Relaxed structures: Fm-3m SrF2(111) on Pnma PbBr2(001)

8 cells of SrF2(111) on 3 of PbBr2(001), with [10-1] along [100]; the film is strained by +0.4% and −1.9% in the plane and +0.8% along its normal. The learned potential PET-MAD placed the film on the substrate, for up to three pairs of terminations. DFT then relaxed up to 6 Å on each side of the interface, with the rest of the substrate held and the rest of the film rigid, and the same atoms of each slab alone.

The interface (48 Br, 96 F, 24 Pb and 48 Sr atoms), relaxed in r2SCAN+rVV10:
216
Lattice="0 8.0107 0 -14.1952 0 0 0 0 51.84" pbc="T T F"
Br -10.642 7.851 6.787
Br -5.91 7.851 6.787
Br -1.178 7.851 6.787
Br -13.014 2.741 7.432
Br -8.283 2.741 7.432
Br -3.551 2.741 7.432
Pb -13.008 6.066 7.724
Pb -8.276 6.066 7.724
Pb -3.544 6.066 7.724
Pb -10.652 1.814 9.036
Pb -5.92 1.814 9.036
Pb -1.188 1.814 9.036
Br -10.64 4.969 9.207
Br -5.909 4.969 9.207
Br -1.177 4.969 9.207
Br -13.012 7.788 9.989
Br -8.281 7.788 9.989
Br -3.549 7.788 9.989
Br -13.012 3.863 11.678
Br -8.28 3.863 11.678
Br -3.549 3.863 11.678
Pb -10.646 5.88 12.361
Pb -5.915 5.88 12.361
Pb -1.183 5.88 12.361
Br -10.646 1.139 12.482
Br -5.915 1.139 12.482
Br -1.183 1.139 12.482
Br -13.012 6.871 13.982
Br -8.28 6.871 13.982
Br -3.549 6.871 13.982
Pb -13.012 2.13 14.103
Pb -8.28 2.13 14.103
Pb -3.549 2.13 14.103
Br -10.646 4.148 14.786
Br -5.915 4.148 14.786
Br -1.183 4.148 14.786
Br -10.646 0.142 16.466
Br -5.915 0.142 16.466
Br -1.183 0.142 16.466
Pb -13.012 6.136 17.148
Pb -8.28 6.136 17.148
Pb -3.549 6.136 17.148
Br -13.012 2.866 17.27
Br -8.28 2.866 17.27
Br -3.549 2.866 17.27
Br -10.646 5.145 18.769
Br -5.915 5.145 18.769
Br -1.183 5.145 18.769
Pb -10.646 1.875 18.89
Pb -5.915 1.875 18.89
Pb -1.183 1.875 18.89
Br -12.993 7.873 19.515
Br -8.264 7.864 19.541
Br -3.568 7.876 19.544
Br -12.975 3.661 21.195
Br -8.223 3.736 21.259
Br -3.664 3.77 21.293
Br -10.625 0.872 21.994
Br -1.159 0.868 21.967
Pb -5.959 5.585 22.015
Pb -10.617 5.735 22.038
Br -5.942 0.81 22.13
Pb -1.218 5.782 22.096
Pb -13.02 1.94 23.472
Pb -8.323 1.738 23.696
Pb -3.601 1.791 23.704
Br -13.049 6.604 23.701
Br -8.419 6.704 23.912
Br -3.375 6.667 23.934
Br -1.125 3.663 24.318
Br -10.6 3.793 24.281
Br -6.046 3.852 24.439
F -4.257 1.946 25.974
F -8.463 1.153 26.251
F -1.35 0.908 26.539
F -12.158 2.875 26.657
F -12.045 6.993 26.687
F -5.001 6.987 26.716
F -8.549 4.979 26.779
F -1.441 5.008 26.964
Sr -9.726 6.983 27.336
Sr -6.072 0.976 27.399
Sr -2.482 2.902 27.44
Sr -9.747 3.006 27.398
Sr -13.263 4.969 27.39
Sr -6.259 5.099 27.412
Sr -2.638 6.991 27.366
Sr -13.253 0.911 27.494
F -7.231 2.956 28.191
F -3.963 4.748 28.171
F -7.402 7.114 28.224
F -10.813 0.972 28.26
F -0.211 2.909 28.319
F -10.92 4.973 28.26
F -0.255 6.994 28.317
F -3.78 0.984 28.366
F -13.204 0.948 29.946
F -6.134 0.968 29.897
F -9.654 2.973 29.878
F -2.565 2.964 29.931
F -13.231 4.963 29.897
F -6.183 5.009 29.885
F -2.626 6.923 29.865
F -9.684 6.962 29.87
Sr -7.32 2.97 30.737
Sr -3.792 4.947 30.716
Sr -10.882 4.971 30.739
Sr -10.865 0.957 30.751
Sr -3.77 0.951 30.776
Sr -0.22 2.966 30.768
Sr -7.344 6.989 30.753
Sr -0.243 6.954 30.752
F -8.522 0.959 31.598
F -1.424 0.959 31.598
F -12.071 2.962 31.598
F -4.973 2.962 31.598
F -8.522 4.965 31.598
F -1.424 4.965 31.598
F -12.071 6.967 31.598
F -4.973 6.967 31.598
F -10.863 0.962 33.256
F -3.765 0.962 33.256
F -7.314 2.964 33.256
F -0.217 2.964 33.256
F -10.863 4.967 33.256
F -3.765 4.967 33.256
F -7.314 6.97 33.256
F -0.217 6.97 33.256
Sr -8.509 0.961 34.108
Sr -1.412 0.961 34.108
Sr -12.058 2.964 34.108
Sr -4.96 2.964 34.108
Sr -8.509 4.966 34.108
Sr -1.412 4.966 34.108
Sr -12.058 6.969 34.108
Sr -4.96 6.969 34.108
F -13.254 0.959 34.959
F -6.156 0.959 34.959
F -9.705 2.962 34.959
F -2.607 2.962 34.959
F -13.254 4.965 34.959
F -6.156 4.965 34.959
F -9.705 6.967 34.959
F -2.607 6.967 34.959
F -8.497 0.962 36.617
F -1.399 0.962 36.617
F -12.046 2.964 36.617
F -4.948 2.964 36.617
F -8.497 4.967 36.617
F -1.399 4.967 36.617
F -12.046 6.97 36.617
F -4.948 6.97 36.617
Sr -13.241 0.961 37.468
Sr -6.143 0.961 37.468
Sr -9.692 2.964 37.468
Sr -2.595 2.964 37.468
Sr -13.241 4.966 37.468
Sr -6.143 4.966 37.468
Sr -9.692 6.969 37.468
Sr -2.595 6.969 37.468
F -10.888 0.959 38.319
F -3.79 0.959 38.319
F -7.339 2.962 38.319
F -0.241 2.962 38.319
F -10.888 4.965 38.319
F -3.79 4.965 38.319
F -7.339 6.967 38.319
F -0.241 6.967 38.319
F -13.229 0.962 39.977
F -6.131 0.962 39.977
F -9.68 2.964 39.977
F -2.583 2.964 39.977
F -13.229 4.967 39.977
F -6.131 4.967 39.977
F -9.68 6.97 39.977
F -2.583 6.97 39.977
Sr -10.875 0.961 40.83
Sr -3.778 0.961 40.83
Sr -7.327 2.964 40.83
Sr -0.229 2.964 40.83
Sr -10.875 4.967 40.83
Sr -3.778 4.967 40.83
Sr -7.327 6.969 40.83
Sr -0.229 6.969 40.83
F -8.519 0.96 41.685
F -1.421 0.96 41.685
F -12.067 2.963 41.685
F -4.97 2.963 41.685
F -8.519 4.965 41.685
F -1.421 4.965 41.685
F -12.067 6.968 41.685
F -4.97 6.968 41.685
F -10.854 0.959 43.317
F -3.757 0.959 43.317
F -7.306 2.961 43.317
F -0.208 2.961 43.317
F -10.854 4.964 43.317
F -3.757 4.964 43.317
F -7.306 6.967 43.317
F -0.208 6.967 43.317
Sr -8.5 0.958 44.172
Sr -1.402 0.958 44.172
Sr -12.048 2.96 44.172
Sr -4.951 2.96 44.172
Sr -8.5 4.963 44.172
Sr -1.402 4.963 44.172
Sr -12.048 6.966 44.172
Sr -4.951 6.966 44.172
F -13.235 0.958 45.008
F -6.137 0.958 45.008
F -9.686 2.96 45.008
F -2.588 2.96 45.008
F -13.235 4.963 45.008
F -6.137 4.963 45.008
F -9.686 6.966 45.008
F -2.588 6.966 45.008

The strained slab of Fm-3m SrF2(111) alone (96 F and 48 Sr atoms), relaxed in r2SCAN+rVV10:
144
Lattice="0 8.0107 0 -14.1952 0 0 0 0 32" pbc="T T F"
F -8.506 0.953 6.779
F -1.409 0.953 6.779
F -12.055 2.956 6.779
F -4.957 2.956 6.779
F -8.506 4.959 6.779
F -1.409 4.959 6.779
F -12.055 6.961 6.779
F -4.957 6.961 6.779
Sr -13.243 0.952 7.615
Sr -6.146 0.952 7.615
Sr -9.694 2.955 7.615
Sr -2.597 2.955 7.615
Sr -13.243 4.958 7.615
Sr -6.146 4.958 7.615
Sr -9.694 6.96 7.615
Sr -2.597 6.96 7.615
F -10.887 0.951 8.472
F -3.789 0.951 8.472
F -7.338 2.954 8.472
F -0.241 2.954 8.472
F -10.887 4.957 8.472
F -3.789 4.957 8.472
F -7.338 6.959 8.472
F -0.241 6.959 8.472
F -13.226 0.952 10.102
F -6.129 0.952 10.102
F -9.678 2.954 10.102
F -2.58 2.954 10.102
F -13.226 4.957 10.102
F -6.129 4.957 10.102
F -9.678 6.96 10.102
F -2.58 6.96 10.102
Sr -10.873 0.951 10.958
Sr -3.775 0.951 10.958
Sr -7.324 2.954 10.958
Sr -0.226 2.954 10.958
Sr -10.873 4.957 10.958
Sr -3.775 4.957 10.958
Sr -7.324 6.959 10.958
Sr -0.226 6.959 10.958
F -8.517 0.951 11.811
F -1.42 0.951 11.811
F -12.066 2.954 11.811
F -4.969 2.954 11.811
F -8.517 4.956 11.811
F -1.42 4.956 11.811
F -12.066 6.959 11.811
F -4.969 6.959 11.811
F -10.858 0.953 13.469
F -3.761 0.953 13.469
F -7.31 2.956 13.469
F -0.212 2.956 13.469
F -10.858 4.959 13.469
F -3.761 4.959 13.469
F -7.31 6.961 13.469
F -0.212 6.961 13.469
Sr -8.505 0.953 14.321
Sr -1.407 0.953 14.321
Sr -12.053 2.955 14.321
Sr -4.956 2.955 14.321
Sr -8.505 4.958 14.321
Sr -1.407 4.958 14.321
Sr -12.053 6.961 14.321
Sr -4.956 6.961 14.321
F -13.249 0.951 15.172
F -6.152 0.951 15.172
F -9.7 2.954 15.172
F -2.603 2.954 15.172
F -13.249 4.956 15.172
F -6.152 4.956 15.172
F -9.7 6.959 15.172
F -2.603 6.959 15.172
F -8.492 0.953 16.83
F -1.395 0.953 16.83
F -12.041 2.956 16.83
F -4.944 2.956 16.83
F -8.492 4.959 16.83
F -1.395 4.959 16.83
F -12.041 6.961 16.83
F -4.944 6.961 16.83
Sr -13.236 0.953 17.681
Sr -6.139 0.953 17.681
Sr -9.688 2.955 17.681
Sr -2.59 2.955 17.681
Sr -13.236 4.958 17.681
Sr -6.139 4.958 17.681
Sr -9.688 6.961 17.681
Sr -2.59 6.961 17.681
F -10.883 0.951 18.532
F -3.786 0.951 18.532
F -7.335 2.954 18.532
F -0.237 2.954 18.532
F -10.883 4.956 18.532
F -3.786 4.956 18.532
F -7.335 6.959 18.532
F -0.237 6.959 18.532
F -13.224 0.953 20.19
F -6.127 0.953 20.19
F -9.676 2.956 20.19
F -2.578 2.956 20.19
F -13.224 4.959 20.19
F -6.127 4.959 20.19
F -9.676 6.961 20.19
F -2.578 6.961 20.19
Sr -10.871 0.953 21.043
Sr -3.773 0.953 21.043
Sr -7.322 2.956 21.043
Sr -0.224 2.956 21.043
Sr -10.871 4.958 21.043
Sr -3.773 4.958 21.043
Sr -7.322 6.961 21.043
Sr -0.224 6.961 21.043
F -8.514 0.952 21.898
F -1.416 0.952 21.898
F -12.063 2.955 21.898
F -4.965 2.955 21.898
F -8.514 4.957 21.898
F -1.416 4.957 21.898
F -12.063 6.96 21.898
F -4.965 6.96 21.898
F -10.85 0.95 23.53
F -3.752 0.95 23.53
F -7.301 2.953 23.53
F -0.203 2.953 23.53
F -10.85 4.956 23.53
F -3.752 4.956 23.53
F -7.301 6.958 23.53
F -0.203 6.958 23.53
Sr -8.495 0.949 24.385
Sr -1.397 0.949 24.385
Sr -12.044 2.952 24.385
Sr -4.946 2.952 24.385
Sr -8.495 4.955 24.385
Sr -1.397 4.955 24.385
Sr -12.044 6.957 24.385
Sr -4.946 6.957 24.385
F -13.23 0.949 25.221
F -6.133 0.949 25.221
F -9.681 2.952 25.221
F -2.584 2.952 25.221
F -13.23 4.955 25.221
F -6.133 4.955 25.221
F -9.681 6.957 25.221
F -2.584 6.957 25.221
